Relaxed surfaces of GdAgHg7Cd3Se8Te4 (P1)

Miller indices refer to the conventional cell with roughly a = 7.6 Å, b = 7.6 Å, c = 14.5 Å, alpha = 89.9°, beta = 90.3°, gamma = 120.1°. A slab's termination, or an adsorbate's site, needn't be the most stable one. Unless it was free, the lattice is the bulk crystal's, which may come from another functional.

A (100) slab (2 Ag, 6 Cd, 2 Gd, 14 Hg, 16 Se and 8 Te atoms, net moment 14 μB), relaxed in r2SCAN with the first 16 atoms held:
48
Lattice="7.7358 0 0 0.0161 14.6806 0 0 0 26.7667" pbc="T T F"
Se 5.129 2.809 12.241
Hg 2.502 3.681 12.18
Se 2.615 6.358 12.219
Hg 5.144 7.262 12.219
Se 5.149 9.97 12.221
Se 2.519 13.629 12.231
Hg 2.65 10.947 12.289
Gd 5.027 0.028 12.408
Se 1.255 2.664 14.371
Se 6.501 6.382 14.387
Hg 1.3 7.297 14.38
Se 1.304 9.98 14.411
Hg 6.516 10.855 14.359
Se 6.536 13.564 14.412
Hg 1.254 14.646 14.403
Hg 6.493 3.716 14.501
Se 2.296 13.67 7.563
Se 5.188 2.816 7.719
Se 2.344 6.463 7.727
Se 5.541 10.018 7.719
Hg 3.603 11.584 7.901
Hg 4.233 0.501 8.105
Hg 4.457 7.764 8.196
Hg 3.004 4.071 8.387
Te 6.403 6.368 9.889
Te 1.474 10.142 9.88
Te 6.273 13.747 9.881
Ag 1.31 14.319 9.943
Te 1.291 2.499 9.981
Cd 6.396 3.527 9.972
Cd 1.332 7.339 10.06
Cd 6.497 10.902 10.097
Cd 5.068 7.33 16.396
Ag 4.963 14.445 16.382
Cd 2.55 3.696 16.504
Cd 2.654 10.811 16.497
Te 5.208 2.647 16.743
Te 2.417 6.47 16.82
Te 5.348 10.118 16.817
Te 2.379 13.683 16.809
Gd 7.724 0.918 17.164
Hg 7.432 4.416 18.587
Hg 0.129 8.2 18.675
Hg 7.588 12.032 18.704
Se 1.451 2.67 18.774
Se 6.171 14.04 18.827
Se 6.071 6.476 18.865
Se 1.568 10.209 18.957

A (010) slab (2 Ag, 6 Cd, 2 Gd, 14 Hg, 16 Se and 8 Te atoms, net moment 14 μB), relaxed in r2SCAN with the first 16 atoms held:
48
Lattice="7.707 0 0 0.0595 14.6804 0 0 0 26.7553" pbc="T T F"
Hg 6.322 3.793 12.249
Te 1.296 4.655 12.229
Te 1.28 12.14 12.22
Ag 1.137 0.248 12.343
Se 6.348 1.084 12.29
Se 6.369 8.266 12.255
Hg 6.481 10.931 12.307
Cd 1.199 7.478 12.371
Hg 5.106 0.004 14.408
Se 2.597 1.029 14.416
Hg 5.09 7.353 14.444
Hg 2.596 10.977 14.384
Se 5.12 11.986 14.405
Se 5.105 4.67 14.461
Se 2.563 8.301 14.499
Hg 2.591 3.712 14.56
Se 1.303 4.534 7.593
Se 1.451 11.925 7.636
Se 6.323 0.939 7.716
Se 6.27 8.211 7.665
Hg 7.089 10.556 8.215
Hg 0.76 6.958 8.27
Hg 0.872 14.337 8.302
Hg 6.841 3.407 8.445
Cd 2.582 3.888 9.814
Cd 2.63 11.185 9.93
Se 5.249 11.811 9.925
Te 2.502 1.046 10.004
Se 5.126 4.684 9.98
Hg 5.216 7.445 9.993
Te 2.518 8.323 9.987
Gd 5.314 14.592 10.066
Cd 6.503 3.812 16.598
Cd 6.496 11.362 16.635
Se 1.341 4.632 16.716
Hg 1.287 7.327 16.681
Te 6.387 8.432 16.669
Se 1.423 11.823 16.707
Gd 1.448 14.606 16.655
Te 6.267 0.973 16.76
Cd 4.578 7.068 18.337
Ag 4.332 14.511 18.434
Hg 3.062 3.271 18.475
Hg 3.333 10.423 18.637
Se 2.325 8.137 19.014
Se 2.092 1 19.082
Te 5.355 4.559 19.097
Te 5.347 12.091 19.084

A (1-10) slab (2 Ag, 6 Cd, 2 Gd, 14 Hg, 16 Se and 8 Te atoms, net moment 14 μB), relaxed in r2SCAN with the first 16 atoms held:
48
Lattice="7.7122 0 0 -0.0433 14.6805 0 0 0 26.6547" pbc="T T F"
Ag 2.527 14.419 12.04
Cd 2.589 7.189 12.055
Te 2.503 2.526 12.183
Se 5.115 6.368 12.179
Te 2.511 10.011 12.219
Hg 5.177 10.956 12.189
Hg 5.033 3.691 12.255
Se 5.052 13.639 12.275
Se 6.306 2.676 14.432
Te 1.223 6.278 14.379
Hg 6.32 7.308 14.403
Se 6.34 9.992 14.417
Te 1.216 13.68 14.411
Cd 1.143 3.436 14.492
Hg 6.291 14.658 14.46
Cd 1.133 10.857 14.574
Te 5.273 6.335 7.458
Se 2.449 10.053 7.56
Te 5.18 13.738 7.609
Se 2.408 2.742 7.682
Hg 2.956 7.592 8.214
Hg 2.896 0.321 8.417
Cd 4.657 3.796 8.383
Cd 4.64 11.138 8.422
Hg 1.274 10.737 9.814
Hg 1.417 3.783 9.945
Se 1.231 6.446 9.891
Hg 6.27 7.21 9.914
Se 1.244 13.52 9.888
Se 6.448 2.803 10.021
Se 6.383 9.965 9.984
Gd 6.531 0.009 10.165
Se 5.096 6.304 16.575
Se 2.529 9.985 16.639
Hg 5.06 3.501 16.729
Hg 2.559 7.246 16.679
Hg 5.09 10.922 16.651
Se 5.162 13.643 16.669
Se 2.404 2.829 16.761
Gd 2.661 0.044 16.868
Cd 6.805 7.545 18.145
Ag 7.054 0.09 18.22
Hg 0.889 11.289 18.32
Hg 0.511 4.192 18.572
Se 1.366 6.543 18.949
Te 6.19 2.539 19.065
Te 6.24 10.085 19.057
Se 1.454 13.674 19.1

A (2-10) slab (3 Ag, 9 Cd, 3 Gd, 21 Hg, 24 Se and 12 Te atoms, net moment 21 μB), relaxed in r2SCAN with the first 24 atoms held:
72
Lattice="13.3882 0 0 -0.0157 14.6806 0 0 0 24.5804" pbc="T T F"
Ag 2.156 0.272 11.543
Se 6.729 4.692 11.648
Hg 6.743 7.375 11.622
Cd 2.121 7.502 11.577
Se 6.777 12.008 11.633
Te 2.267 12.164 11.638
Hg 6.786 0.026 11.668
Te 2.266 4.679 11.684
Se 11.194 4.711 11.687
Hg 11.194 7.419 11.686
Se 11.187 11.872 11.71
Gd 11.186 14.653 11.904
Te 4.478 1.009 12.941
Se 8.907 1.113 12.898
Hg 8.946 3.822 12.86
Se -0.003 8.328 12.945
Se 8.935 8.295 12.889
Te 4.468 8.411 12.906
Se 0.089 1.057 13.008
Hg 13.329 3.739 12.992
Cd 4.636 3.832 13.037
Hg 0.109 11.005 12.966
Hg 8.88 10.961 12.991
Cd 4.598 11.253 12.96
Te 9.192 11.841 7.286
Se 4.492 4.282 7.718
Se 0.018 4.445 7.686
Te 8.946 4.391 7.655
Se 4.244 11.899 7.721
Se 0.045 11.838 7.781
Hg 6.7 11.455 8.099
Hg 5.164 6.55 8.437
Hg 0.301 6.854 8.462
Cd 8.869 6.97 8.527
Ag 8.9 14.249 8.523
Hg 0.314 14.245 8.615
Se 2.479 0.962 8.993
Hg 2.205 3.797 8.992
Se 2.48 8.142 9.039
Te 11.289 8.302 9.021
Se 6.629 0.741 9.092
Te 11.278 0.93 9.084
Hg 6.726 3.479 9.088
Cd 11.284 3.813 9.148
Se 6.736 8.393 9.091
Hg 2.048 10.733 9.058
Cd 11.221 11.2 9.108
Gd 4.411 13.765 9.72
Cd 8.897 7.455 15.449
Se 0.11 12.082 15.45
Ag 9.07 0.527 15.466
Se 0.024 4.67 15.539
Se 4.443 4.735 15.543
Te 8.978 12.262 15.5
Hg 0.009 0.367 15.629
Te 8.826 4.594 15.589
Hg 0.049 7.536 15.566
Hg 4.524 7.715 15.603
Se 4.535 11.771 15.62
Gd 4.563 14.564 15.743
Hg 2.241 3.353 16.045
Hg 2.1 10.55 16.096
Cd 11.294 10.775 16.067
Hg 6.347 3.132 16.195
Cd 11.243 3.335 16.225
Hg 7.076 10.467 16.201
Se 2.307 0.938 16.93
Se 6.743 8.088 16.949
Se 2.274 8.152 16.916
Se 6.845 0.804 16.992
Te 11.154 8.216 17
Te 11.206 0.788 17.192
